Relaxed point defects in AsCd2I3Rb2 (P-4m2)

Each is one defect in a periodic cell, named by the atoms that it adds and removes. Nearby atoms may have rearranged, and its site needn't be the most stable one. Unless it was free, the lattice is the bulk crystal's, which may come from another functional.

One I vacancy (As6Cd12I17Rb12, charge -1), relaxed in r2SCAN+rVV10:
47
Lattice="4.4899 -8.9799 0 8.9799 8.9799 0 0 4.4899 14.9508" pbc="T T T"
As 8.969 0.007 0.03
As 8.988 4.493 0.014
As 4.509 -8.758 0.094
As 4.503 -4.658 0.148
As 4.464 0.174 0.149
As 4.467 4.266 0.112
Cd 4.485 -2.242 0.931
Cd 8.947 -2.341 1.039
Cd 9.014 6.837 1.039
Cd 8.981 2.254 1.272
Cd 5.33 -6.727 1.616
Cd 3.634 2.236 1.629
I 6.738 -2.308 3.23
I 2.222 -2.17 3.24
I 6.632 2.248 3.23
I 11.315 2.251 3.234
I 6.73 6.747 3.196
Rb 4.443 -4.435 5.184
Rb 4.53 -0.039 5.187
Rb 8.971 0.033 5.157
Rb 4.532 4.544 5.203
Rb 8.976 4.468 5.156
Rb 8.932 8.947 5.207
I 2.245 2.251 7.121
I 6.747 -2.249 7.439
I 6.738 6.74 7.442
I 2.253 -2.229 7.46
I 6.727 2.248 7.481
I 11.224 2.256 7.486
Rb 4.488 4.506 9.644
Rb 8.973 8.99 9.643
Rb 4.499 -4.49 9.663
Rb 4.522 -0.007 9.656
Rb 8.975 0.018 9.682
Rb 8.988 4.471 9.653
I 2.261 2.219 11.609
I 6.76 6.735 11.637
I 11.215 6.732 11.637
I 6.742 -2.246 11.651
I 11.234 2.241 11.733
I 6.721 2.285 11.715
Cd 2.296 -0.097 13.821
Cd 6.725 0.05 13.825
Cd 2.254 4.451 13.806
Cd 6.681 4.589 13.837
Cd 11.253 4.561 13.828
Cd 6.695 8.909 13.83

One I vacancy (As6Cd12I17Rb12, atomic moments summing to 0.4 μB), relaxed in r2SCAN+rVV10:
47
Lattice="4.4899 -8.9799 0 8.9799 8.9799 0 0 4.4899 14.9508" pbc="T T T"
As 4.51 -4.534 0.045
As 8.906 -4.523 0.008
As 4.452 0.043 0.032
As 8.982 0.046 0.09
As 8.973 4.458 0.074
Cd 4.482 -2.242 1.148
Cd 5.146 -6.753 1.202
Cd 8.935 -2.258 1.169
Cd 3.833 2.254 1.213
Cd 9.027 6.759 1.166
Cd 8.984 2.256 1.38
I 6.597 2.247 3.231
I 6.733 6.751 3.236
I 6.714 -2.353 3.28
I 2.242 -2.118 3.295
I 11.344 2.26 3.259
Rb 8.97 0.042 5.217
Rb 8.979 4.46 5.218
Rb 4.394 -4.43 5.305
Rb 4.572 -0.044 5.292
Rb 4.572 4.558 5.286
Rb 8.893 8.933 5.31
I 2.248 2.252 7.103
I 6.749 -2.257 7.464
I 6.742 2.252 7.493
I 11.222 2.257 7.521
I 6.738 6.744 7.486
I 11.215 6.756 7.503
Rb 4.529 -0.024 9.63
Rb 4.481 4.518 9.62
Rb 4.495 -4.503 9.678
Rb 8.981 0.031 9.689
Rb 9.002 4.494 9.663
Rb 8.957 8.965 9.668
I 2.271 2.158 11.559
I 6.744 -2.239 11.668
I 6.719 2.342 11.662
I 6.734 6.747 11.687
I 11.235 6.718 11.682
I 11.234 2.244 11.771
Cd 2.279 4.35 13.631
Cd 6.697 0.144 13.669
Cd 2.24 -0.121 13.817
Cd 11.233 4.544 13.834
Cd 6.737 4.599 13.827
Cd 6.714 8.926 13.833
As 0.073 4.521 14.932
